Relaxed surfaces of Sn6ON7 (R3m)

Miller indices refer to the conventional cell with roughly a = 6.5 Å, c = 15.8 Å. A slab's termination, or an adsorbate's site, needn't be the most stable one. Unless it was free, the lattice is the bulk crystal's, which may come from another functional.

A (01-12) slab (42 N, 6 O and 36 Sn atoms), relaxed in r2SCAN with the first 30 atoms held:
84
Lattice="9.1241 0 0 -0.0406 9.124 0 0 0 27.9659" pbc="T T F"
Sn 3.427 1.13 11.702
Sn 7.969 5.692 11.702
N 9 0.124 12.786
N 6.872 2.243 12.81
N 4.418 4.686 12.786
N 2.289 6.805 12.81
Sn 6.803 0.071 12.888
Sn 9.042 2.321 12.888
Sn 2.221 4.633 12.888
Sn 4.46 6.883 12.888
O 2.14 2.411 12.977
N 0.07 4.472 12.961
O 6.682 6.973 12.977
N 4.611 9.034 12.961
Sn 5.64 3.469 14.031
Sn 1.058 8.031 14.031
N 0.07 2.403 15.039
N 2.139 4.482 15.039
N 4.611 6.965 15.039
N 6.681 9.044 15.039
Sn 4.525 0.037 15.156
Sn 2.221 2.331 15.2
Sn 9.067 4.599 15.156
Sn 6.762 6.893 15.2
N 2.332 0.135 15.253
N 4.418 2.229 15.253
N 6.874 4.697 15.253
N 8.959 6.791 15.253
Sn 7.969 1.15 16.264
Sn 3.387 5.712 16.264
Sn 8.033 1.161 7.176
N 4.378 0.2 8.27
N 2.264 2.213 8.303
N 8.905 4.744 8.268
N 6.88 6.845 8.306
Sn 4.358 2.292 8.444
N 4.805 4.301 8.404
Sn 6.812 4.752 8.446
N 0.043 9.046 8.428
Sn 2.268 0.118 8.481
O 6.876 2.249 8.521
Sn 8.974 6.858 8.477
O 1.969 7.124 8.552
Sn 1.059 3.495 9.402
Sn 5.595 8.049 9.398
Sn 9.067 0.056 10.626
Sn 6.799 2.314 10.644
N 4.613 2.4 10.593
N 6.704 4.499 10.595
Sn 4.498 4.607 10.554
Sn 2.214 6.879 10.634
N 0.025 6.985 10.615
N 2.099 9.068 10.617
N 6.883 0.118 10.717
N 8.996 2.24 10.718
N 2.307 4.69 10.687
N 4.404 6.797 10.687
N 4.43 0.132 17.316
N 2.274 2.277 17.346
O 6.718 2.359 17.347
N 8.97 4.695 17.336
O 2.171 6.958 17.348
Sn 2.24 0.119 17.443
Sn 4.432 2.322 17.442
N 4.6 4.49 17.394
N 6.823 6.833 17.364
N 0.032 9.067 17.394
Sn 6.781 4.674 17.487
Sn 8.981 6.884 17.488
Sn 5.601 8.049 18.649
Sn 1.047 3.5 18.663
N 6.556 4.352 19.539
N 0.178 7.111 19.54
Sn 9.033 0.082 19.553
Sn 6.827 2.292 19.609
N 4.574 2.361 19.563
Sn 4.459 4.652 19.552
Sn 2.239 6.849 19.609
N 2.16 9.102 19.563
N 6.905 0.209 19.672
N 8.94 2.182 19.682
N 2.359 4.736 19.682
N 4.323 6.78 19.672
Sn 3.375 1.182 20.851

A (01-12) slab (21 N, 3 O and 18 Sn atoms), relaxed in r2SCAN with the first 14 atoms held:
42
Lattice="6.4661 0 0 0 6.4373 0 0 0 26.8819" pbc="T T F"
N 0.026 3.219 11.726
N 3.029 3.219 11.702
Sn 1.509 1.632 11.804
Sn 1.509 4.806 11.804
N 0.098 0 11.877
O 3.02 0 11.893
Sn 4.754 3.219 12.947
N 1.558 1.466 13.955
N 1.558 4.971 13.955
Sn 3.133 0 14.116
Sn 6.385 0 14.072
N 4.762 1.478 14.169
N 4.762 4.959 14.169
Sn 1.574 3.219 15.18
N 3.305 0 7.346
N 6.147 0 7.273
Sn 4.724 1.552 7.429
N 3.449 3.219 7.362
Sn 4.724 4.885 7.429
O 6.176 3.219 7.528
Sn 1.501 0 8.285
Sn 3.103 3.219 9.458
Sn 6.383 3.219 9.547
N 1.52 1.713 9.649
N 4.761 1.751 9.608
N 1.52 4.724 9.649
N 4.761 4.686 9.608
Sn 4.859 0 10.605
N 3.215 0 16.301
N 6.233 0 16.253
Sn 4.701 1.562 16.343
O 6.296 3.219 16.33
Sn 4.701 4.875 16.343
N 3.297 3.219 16.372
Sn 1.475 0 17.573
N 4.809 1.786 18.49
Sn 3.079 3.219 18.528
Sn 6.46 3.219 18.524
N 4.809 4.651 18.49
N 1.515 1.777 18.664
N 1.515 4.66 18.664
Sn 5.098 0 19.728

A (0001) slab (28 N, 4 O and 24 Sn atoms), relaxed in r2SCAN with the first 22 atoms held:
56
Lattice="6.4373 0 0 0 11.1498 0 0 0 24.8624" pbc="T T F"
N 0 0 10.995
N 1.466 2.87 11.023
N 4.971 2.87 11.023
N 0 5.41 11.023
N 3.219 5.575 10.995
N 1.752 8.445 11.023
N 4.685 8.445 11.023
N 3.219 10.985 11.023
Sn 3.219 1.858 11.713
Sn 0 7.433 11.713
Sn 0 3.717 12.431
Sn 3.219 9.291 12.431
Sn 0 0 13.119
Sn 3.219 5.575 13.119
N 0 2.01 13.815
N 1.478 4.57 13.815
N 4.959 4.57 13.815
N 3.219 7.585 13.815
N 1.741 10.145 13.815
N 4.697 10.145 13.815
O 3.219 1.858 13.932
O 0 7.433 13.932
Sn 0 11.13 7.021
Sn 3.219 1.835 8.268
Sn 0 7.422 8.3
N 1.451 0.816 8.49
N 4.986 0.816 8.49
N 0 9.48 8.487
N 1.691 6.472 8.607
N 4.746 6.472 8.607
N 3.219 3.74 8.672
O 0 3.687 8.806
O 3.219 9.324 8.806
Sn 1.63 4.68 9.738
Sn 4.807 4.68 9.738
Sn 3.219 7.394 9.722
Sn 0 1.854 9.828
Sn 1.593 10.209 9.822
Sn 4.844 10.209 9.822
Sn 1.55 2.847 15.146
Sn 4.887 2.847 15.146
Sn 3.219 11.063 15.136
Sn 0 5.531 15.282
Sn 1.661 8.369 15.256
Sn 4.776 8.369 15.256
N 0 3.681 16.226
N 0 9.258 16.191
N 3.219 9.322 16.23
N 1.525 6.54 16.265
N 4.912 6.54 16.265
N 1.777 1.043 16.35
N 4.66 1.043 16.35
N 3.219 3.518 16.365
Sn 0 0.031 16.513
Sn 3.219 5.575 16.505
Sn 3.219 1.865 17.847

A (11-23) slab (28 N, 4 O and 24 Sn atoms), relaxed in r2SCAN with the first 23 atoms held:
56
Lattice="6.4661 0 0 -3.2617 10.6794 0 0 0 24.6636" pbc="T T F"
N 3.086 3.845 10.476
N 0.083 3.855 10.497
N 1.615 9.044 10.512
N -1.647 9.146 10.7
Sn 4.893 0.472 10.871
Sn 1.566 2.454 11.246
Sn -0.024 7.768 11.244
Sn 3.191 7.787 11.284
Sn 4.811 4.377 11.601
N 1.615 6.392 11.764
N 0.156 1.01 12.009
O 3.078 1.017 12.024
N -1.647 6.473 11.963
Sn -1.695 10.183 12.64
N -0.175 8.704 13.226
N 3.288 8.714 13.247
N 1.615 3.223 13.261
N 4.819 3.325 13.45
Sn 1.632 5.331 13.62
Sn -0.024 1.947 13.993
Sn 3.191 1.966 14.034
Sn -1.695 7.313 13.996
Sn 1.55 9.236 14.351
Sn 4.828 0.415 7.154
Sn -1.564 6.256 7.827
N 3 9.646 7.797
N 0.087 9.728 7.8
N 4.851 4.154 7.863
N 1.61 4.193 8.007
Sn -0.036 3.007 8.548
Sn 3.248 3.015 8.536
Sn 1.511 8.379 8.518
Sn -1.686 10.136 8.766
N 4.819 1.552 9.086
N 1.594 1.554 9.174
N 0.177 6.848 9.212
O 3.071 6.841 9.323
Sn 1.575 5.343 9.794
N 1.603 0.593 14.477
N 4.787 0.614 14.619
O -0.11 5.82 14.614
N 3.365 5.832 14.663
Sn 4.784 4.319 15.467
N -0.22 2.791 16.038
N 3.354 2.883 15.959
N -1.638 8.178 16.028
N 1.549 8.043 16.079
Sn -1.618 10.29 16.398
Sn 3.151 6.757 16.594
Sn 4.742 1.109 16.712
Sn 0.002 6.775 16.654
Sn 1.602 3.4 16.941
N -1.627 5.593 17.141
N 1.573 5.431 17.177
O 3.065 10.662 17.181
N 2.994 0.515 17.618
